Relaxed structures: P-3m1 HfS2(0001) on Pna21 MgSiN2(100)

8 cells of HfS2(0001) on 3 of MgSiN2(100), with [1-100] along [010]; the film is strained by +2.8% and +2.5% in the plane and −1.6% along its normal. The learned potential PET-MAD placed the film on the substrate, for up to three pairs of terminations. DFT then relaxed up to 6 Å on each side of the interface, with the rest of the substrate held and the rest of the film rigid, and the same atoms of each slab alone.

The interface (32 Hf, 42 Mg, 84 N, 64 S and 42 Si atoms), relaxed in r2SCAN+rVV10:
264
Lattice="0 6.4453 0 -14.9217 0 0 0 0 53.76" pbc="T T F"
N -14.527 5.487 7.191
N -9.553 5.487 7.191
N -4.579 5.487 7.191
Mg -12.517 5.611 7.238
Mg -7.543 5.611 7.238
Mg -2.569 5.611 7.238
N -14.227 2.598 7.539
N -9.253 2.598 7.539
N -4.279 2.598 7.539
Si -12.61 2.469 7.753
Si -7.636 2.469 7.753
Si -2.662 2.469 7.753
N -11.725 3.856 7.982
N -6.752 3.856 7.982
N -1.778 3.856 7.982
Si -9.965 4.114 8.044
Si -4.991 4.114 8.044
Si -0.017 4.114 8.044
Mg -9.952 0.757 8.09
Mg -4.978 0.757 8.09
Mg -0.004 0.757 8.09
N -12.037 0.973 8.289
N -7.063 0.973 8.289
N -2.089 0.973 8.289
N -14.557 4.202 9.812
N -9.584 4.202 9.812
N -4.61 4.202 9.812
Si -12.513 0.785 10.018
Si -7.539 0.785 10.018
Si -2.565 0.785 10.018
Mg -12.436 4.057 9.988
Mg -7.463 4.057 9.988
Mg -2.489 4.057 9.988
N -14.226 0.611 10.104
N -9.252 0.611 10.104
N -4.278 0.611 10.104
N -11.729 5.838 10.633
N -6.755 5.838 10.633
N -1.781 5.838 10.633
Si -9.998 5.625 10.727
Si -5.024 5.625 10.727
Si -0.05 5.625 10.727
Mg -9.95 2.423 10.791
Mg -4.976 2.423 10.791
Mg -0.002 2.423 10.791
N -12.056 2.216 10.923
N -7.082 2.216 10.923
N -2.108 2.216 10.923
N -14.539 5.444 12.419
N -9.565 5.444 12.419
N -4.591 5.444 12.419
Si -12.499 2.414 12.622
Si -7.525 2.414 12.622
Si -2.551 2.414 12.622
Mg -12.437 5.654 12.55
Mg -7.463 5.654 12.55
Mg -2.489 5.654 12.55
N -14.228 2.606 12.735
N -9.254 2.606 12.735
N -4.28 2.606 12.735
N -11.741 3.839 13.249
N -6.767 3.839 13.249
N -1.793 3.839 13.249
Mg -9.95 0.792 13.433
Mg -4.976 0.792 13.433
Mg -0.003 0.792 13.433
Si -10.012 4.031 13.361
Si -5.038 4.031 13.361
Si -0.065 4.031 13.361
N -12.052 1.001 13.565
N -7.078 1.001 13.565
N -2.104 1.001 13.565
N -14.539 4.224 15.049
N -9.565 4.224 15.049
N -4.591 4.224 15.049
Mg -12.437 4.014 15.181
Mg -7.463 4.014 15.181
Mg -2.489 4.014 15.181
Si -12.499 0.809 15.252
Si -7.525 0.809 15.252
Si -2.551 0.809 15.252
N -14.228 0.616 15.365
N -9.254 0.616 15.365
N -4.28 0.616 15.365
N -11.741 5.829 15.879
N -6.767 5.829 15.879
N -1.793 5.829 15.879
Si -10.012 5.637 15.992
Si -5.038 5.637 15.992
Si -0.065 5.637 15.992
Mg -9.95 2.431 16.063
Mg -4.976 2.431 16.063
Mg -0.003 2.431 16.063
N -12.052 2.221 16.195
N -7.078 2.221 16.195
N -2.104 2.221 16.195
N -14.539 5.444 17.68
N -9.565 5.444 17.68
N -4.591 5.444 17.68
Mg -12.437 5.654 17.811
Mg -7.463 5.654 17.811
Mg -2.489 5.654 17.811
Si -12.499 2.414 17.883
Si -7.525 2.414 17.883
Si -2.551 2.414 17.883
N -14.228 2.606 17.995
N -9.254 2.606 17.995
N -4.28 2.606 17.995
N -11.741 3.839 18.51
N -6.767 3.839 18.51
N -1.793 3.839 18.51
Si -10.012 4.031 18.622
Si -5.038 4.031 18.622
Si -0.065 4.031 18.622
Mg -9.95 0.792 18.694
Mg -4.976 0.792 18.694
Mg -0.003 0.792 18.694
N -12.052 1.001 18.826
N -7.078 1.001 18.826
N -2.104 1.001 18.826
N -14.541 4.227 20.315
N -9.564 4.237 20.329
N -4.623 4.231 20.337
Mg -2.501 4.023 20.43
Si -12.502 0.818 20.512
Si -7.525 0.806 20.526
Si -2.54 0.816 20.503
Mg -12.443 4.046 20.451
Mg -7.449 4.024 20.489
N -14.227 0.602 20.598
N -9.251 0.623 20.608
N -4.271 0.606 20.606
N -11.737 5.849 21.143
N -1.794 5.827 21.102
Si -10.021 5.676 21.249
Si -0.078 5.654 21.219
N -6.774 5.853 21.207
Mg -14.904 2.387 21.277
Mg -10.019 2.392 21.259
Mg -4.986 2.366 21.291
Si -5.048 5.674 21.265
N -2.096 2.249 21.379
N -12.12 2.257 21.402
N -7.08 2.195 21.484
N -14.555 5.485 22.94
N -9.533 5.523 22.987
N -4.555 5.507 22.99
Si -2.486 2.371 23.099
Mg -2.429 5.639 23.07
Mg -12.478 5.697 23.146
Si -12.496 2.35 23.159
Si -7.535 2.438 23.167
N -9.261 2.635 23.193
N -4.241 2.6 23.206
Mg -7.436 5.744 23.241
N -14.247 2.582 23.286
Si -10.137 4.021 23.499
Si -5.097 3.985 23.512
Si -0.167 3.993 23.531
N -11.758 3.859 23.623
N -6.73 3.871 23.638
N -1.79 3.839 23.666
N -2.174 0.951 23.949
N -12.09 0.974 23.989
Mg -10.11 0.901 24.134
Mg -0.096 0.805 24.16
Mg -4.257 0.818 24.324
N -7.283 1.117 24.305
Hf -7.317 1.198 26.27
S -5.128 2.389 26.32
S -7.469 5.191 26.344
S -9.553 2.274 26.37
S -14.841 5.526 26.442
S -11.121 5.468 26.535
S -3.662 5.546 26.452
S -13.028 2.225 26.593
S -1.735 2.256 26.616
Hf -12.964 4.361 27.893
Hf -1.795 4.407 27.873
Hf -14.834 1.264 28.023
Hf -5.585 4.468 27.973
Hf -11.119 1.075 28.062
Hf -3.655 1.161 28.053
Hf -9.258 4.431 28.06
S -7.369 3.199 29.041
S -5.612 0.167 29.111
S -9.287 0.063 29.288
S -1.783 0.07 29.336
S -11.148 3.298 29.326
S -14.87 3.425 29.334
S -3.669 3.389 29.282
S -13.034 0.043 29.351
S -13.016 2.263 32.302
S -9.285 2.263 32.302
S -5.555 2.263 32.302
S -1.824 2.263 32.302
S -14.881 5.485 32.302
S -11.15 5.485 32.302
S -7.42 5.485 32.302
S -3.69 5.485 32.302
Hf -14.881 1.189 33.693
Hf -11.151 1.189 33.693
Hf -7.42 1.189 33.693
Hf -3.69 1.189 33.693
Hf -13.016 4.412 33.693
Hf -9.285 4.412 33.693
Hf -5.555 4.412 33.693
Hf -1.825 4.412 33.693
S -13.016 0.116 35.085
S -9.285 0.116 35.085
S -5.555 0.116 35.085
S -1.824 0.116 35.085
S -14.881 3.339 35.085
S -11.15 3.339 35.085
S -7.42 3.339 35.085
S -3.689 3.339 35.085
S -13.016 2.263 38.091
S -9.285 2.263 38.091
S -5.555 2.263 38.091
S -1.824 2.263 38.091
S -14.881 5.485 38.091
S -11.15 5.485 38.091
S -7.42 5.485 38.091
S -3.69 5.485 38.091
Hf -14.881 1.189 39.482
Hf -11.151 1.189 39.482
Hf -7.42 1.189 39.482
Hf -3.69 1.189 39.482
Hf -13.016 4.412 39.482
Hf -9.285 4.412 39.482
Hf -5.555 4.412 39.482
Hf -1.825 4.412 39.482
S -13.016 0.116 40.873
S -9.285 0.116 40.873
S -5.555 0.116 40.873
S -1.824 0.116 40.873
S -14.881 3.339 40.873
S -11.15 3.339 40.873
S -7.42 3.339 40.873
S -3.689 3.339 40.873
S -13.019 2.273 43.884
S -9.289 2.273 43.884
S -5.558 2.273 43.884
S -1.828 2.273 43.884
S -14.884 5.496 43.884
S -11.154 5.496 43.884
S -7.423 5.496 43.884
S -3.693 5.496 43.884
Hf -14.887 1.206 45.273
Hf -11.156 1.206 45.273
Hf -7.426 1.206 45.273
Hf -3.696 1.206 45.273
Hf -13.022 4.429 45.273
Hf -9.291 4.429 45.273
Hf -5.561 4.429 45.273
Hf -1.83 4.429 45.273
S -13.017 0.128 46.662
S -9.286 0.128 46.662
S -5.556 0.128 46.662
S -1.825 0.128 46.662
S -14.882 3.35 46.662
S -11.152 3.35 46.662
S -7.421 3.35 46.662
S -3.691 3.35 46.662

The strained slab of P-3m1 HfS2(0001) alone (32 Hf and 64 S atoms), relaxed in r2SCAN+rVV10:
96
Lattice="0 6.4453 0 -14.9217 0 0 0 0 33.6" pbc="T T F"
S -13.007 2.288 6.711
S -9.276 2.288 6.711
S -5.546 2.288 6.711
S -1.815 2.288 6.711
S -14.872 5.51 6.711
S -11.141 5.51 6.711
S -7.411 5.51 6.711
S -3.68 5.51 6.711
Hf -14.872 1.214 8.106
Hf -11.142 1.214 8.106
Hf -7.411 1.214 8.106
Hf -3.681 1.214 8.106
Hf -13.007 4.437 8.106
Hf -9.276 4.437 8.106
Hf -5.546 4.437 8.106
Hf -1.816 4.437 8.106
S -13.007 0.141 9.501
S -9.276 0.141 9.501
S -5.546 0.141 9.501
S -1.815 0.141 9.501
S -14.872 3.364 9.501
S -11.141 3.364 9.501
S -7.411 3.364 9.501
S -3.68 3.364 9.501
S -13.006 2.296 12.503
S -9.275 2.296 12.503
S -5.545 2.296 12.503
S -1.814 2.296 12.503
S -14.871 5.519 12.503
S -11.14 5.519 12.503
S -7.41 5.519 12.503
S -3.68 5.519 12.503
Hf -14.871 1.223 13.894
Hf -11.141 1.223 13.894
Hf -7.41 1.223 13.894
Hf -3.68 1.223 13.894
Hf -13.006 4.446 13.894
Hf -9.276 4.446 13.894
Hf -5.545 4.446 13.894
Hf -1.815 4.446 13.894
S -13.006 0.15 15.285
S -9.275 0.15 15.285
S -5.545 0.15 15.285
S -1.814 0.15 15.285
S -14.871 3.373 15.285
S -11.14 3.373 15.285
S -7.41 3.373 15.285
S -3.679 3.373 15.285
S -13.006 2.296 18.291
S -9.275 2.296 18.291
S -5.545 2.296 18.291
S -1.814 2.296 18.291
S -14.871 5.519 18.291
S -11.14 5.519 18.291
S -7.41 5.519 18.291
S -3.68 5.519 18.291
Hf -14.871 1.223 19.683
Hf -11.141 1.223 19.683
Hf -7.41 1.223 19.683
Hf -3.68 1.223 19.683
Hf -13.006 4.446 19.683
Hf -9.276 4.446 19.683
Hf -5.545 4.446 19.683
Hf -1.815 4.446 19.683
S -13.006 0.15 21.074
S -9.275 0.15 21.074
S -5.545 0.15 21.074
S -1.814 0.15 21.074
S -14.871 3.373 21.074
S -11.14 3.373 21.074
S -7.41 3.373 21.074
S -3.679 3.373 21.074
S -13.009 2.307 24.084
S -9.279 2.307 24.084
S -5.548 2.307 24.084
S -1.818 2.307 24.084
S -14.874 5.53 24.084
S -11.144 5.53 24.084
S -7.413 5.53 24.084
S -3.683 5.53 24.084
Hf -14.877 1.24 25.473
Hf -11.146 1.24 25.473
Hf -7.416 1.24 25.473
Hf -3.686 1.24 25.473
Hf -13.012 4.463 25.473
Hf -9.281 4.463 25.473
Hf -5.551 4.463 25.473
Hf -1.82 4.463 25.473
S -13.007 0.162 26.862
S -9.276 0.162 26.862
S -5.546 0.162 26.862
S -1.816 0.162 26.862
S -14.872 3.384 26.862
S -11.142 3.384 26.862
S -7.411 3.384 26.862
S -3.681 3.384 26.862
